Relaxed crystal structures

BaIn (R-3m), relaxed in r2SCAN+rVV10:
{"group": "R-3m", "cell": {"a": 4.927, "c": 25.765}, "sites": [["Ba", "6c", 0, 0, 0.0919], ["In", "6c", 0, 0, 0.3232]]}

BaIn (P63/mmc), relaxed in r2SCAN+rVV10:
{"group": "P6_3/mmc", "cell": {"a": 4.869, "c": 18.431}, "sites": [["Ba", "4f", "1/3", "2/3", 0.118], ["In", "2b", 0, 0, 0.25], ["In", "2d", "1/3", "2/3", 0.75]]}

BaGa (R-3m), relaxed in vdW-DF-cx:
{"group": "R-3m", "cell": {"a": 4.399, "c": 26.756}, "sites": [["Ba", "6c", 0, 0, 0.0887], ["Ga", "6c", 0, 0, 0.3333]]}

SrGa (R-3m), relaxed in r2SCAN+rVV10:
{"group": "R-3m", "cell": {"a": 4.334, "c": 24.957}, "sites": [["Sr", "6c", 0, 0, 0.0898], ["Ga", "6c", 0, 0, 0.3325]]}
